Relaxed structures: amorphous Ti75Bi25 oxide

A learned potential made each cell by melting and quenching, and DFT then relaxed it at 0 K.

A cell of the glass, with its volume free (Bi10O67Ti26), relaxed in r2SCAN+rVV10:
103
Lattice="10.8461 0 0 0 10.8461 0 0 0 10.8461" pbc="T T T"
O 7.245 4.019 0.031
Ti 3.27 8.117 0.001
Ti 8.681 5.204 0.057
Bi 5.322 5.13 0.242
O 1.094 3.071 0.317
O 3.271 1.39 0.394
O 7.238 6.525 0.489
Ti 6.664 8.275 0.531
Ti 8.373 2.206 0.644
O 1.347 8.523 0.62
Ti 2.057 4.811 0.813
O 2.916 6.39 0.837
Ti 5.066 1.182 0.888
Bi 1.08 0.981 1.002
O 9.707 6.37 1.136
O 9.446 0.898 1.345
O 6.887 1.732 1.495
O 3.565 3.967 1.606
O 9.161 3.698 1.764
O 3.545 8.843 1.761
O 6.344 9.166 2.108
O 0.99 4.719 2.355
O 5.715 5.08 2.394
O 9.139 8.732 2.443
O 4.588 0.44 2.529
Ti 1.725 8.656 2.452
Ti 9.442 7.003 2.818
O 0.906 10.24 2.775
Bi 8.178 10.568 2.877
O 0.624 1.919 2.991
O 0.598 7.309 3.015
Ti 10.421 3.525 3.116
Ti 4.714 9.207 3.201
Ti 4.175 4.349 3.303
O 7.731 6.566 3.541
O 5.503 2.776 3.554
Bi 7.203 4.29 3.737
O 9.891 5.325 3.914
O 3.02 5.691 3.926
O 5.211 7.654 3.922
Ti 1.249 5.751 3.999
O 3.169 2.984 4.139
O 2.872 8.891 4.058
Ti 4.362 1.468 4.157
O 9.229 2.647 4.259
Ti 0.582 0.386 4.368
O 9.562 10.797 4.649
O 2.489 0.694 4.719
O 4.842 10.326 4.788
O 0.819 4.114 4.955
Ti 6.635 7.265 4.976
O 7.434 8.919 5.01
O 5.558 5.009 5.095
O 0.557 6.795 5.459
O 0.863 9.814 5.588
Ti 3.006 9.878 5.617
O 7.39 0.81 5.77
Ti 9.023 1.769 5.889
O 0.299 1.608 6.005
O 4.736 1.621 5.969
Bi 2.135 2.868 6.071
Bi 9.922 5.201 6.346
O 7.982 6.262 6.253
Ti 8.48 9.847 6.274
Ti 5.684 0.217 6.612
O 5.618 7.141 6.626
Ti 0.584 8.167 6.636
O 2.465 8.346 6.698
O 8.641 3.238 6.822
O 9.547 8.52 6.823
Ti 4.97 5.309 6.861
O 3.139 5.484 7.061
O 4.336 9.832 7.194
O 9.454 0.363 7.279
O 2.3 0.252 7.357
O 4.864 3.573 7.613
O 7.121 9.804 7.606
Ti 0.448 0.355 7.716
O 0.922 4.123 7.924
O 0.49 6.768 7.986
Bi 7.318 7.186 8.124
O 5.822 1.038 8.284
Ti 2.789 9.412 8.302
O 0.751 9.462 8.401
O 6.133 5.427 8.503
Ti 2.066 5.688 8.526
Bi 6.843 3.16 8.609
O 0.527 1.581 9.058
Bi 3.57 2.367 9.146
O 2.672 7.424 9.165
O 8.974 5.997 9.303
Ti 6.993 10.701 9.382
Ti 0.285 3.411 9.546
O 2.981 4.44 9.726
O 7.993 1.267 9.822
O 9.432 3.484 10.031
Bi 10.69 7.51 10.034
O 3.239 9.787 9.964
O 0.759 5.474 10.232
O 7.768 9.153 10.213
O 5.259 2.734 10.339
O 5.112 7.795 10.576
O 5.684 10.694 10.692
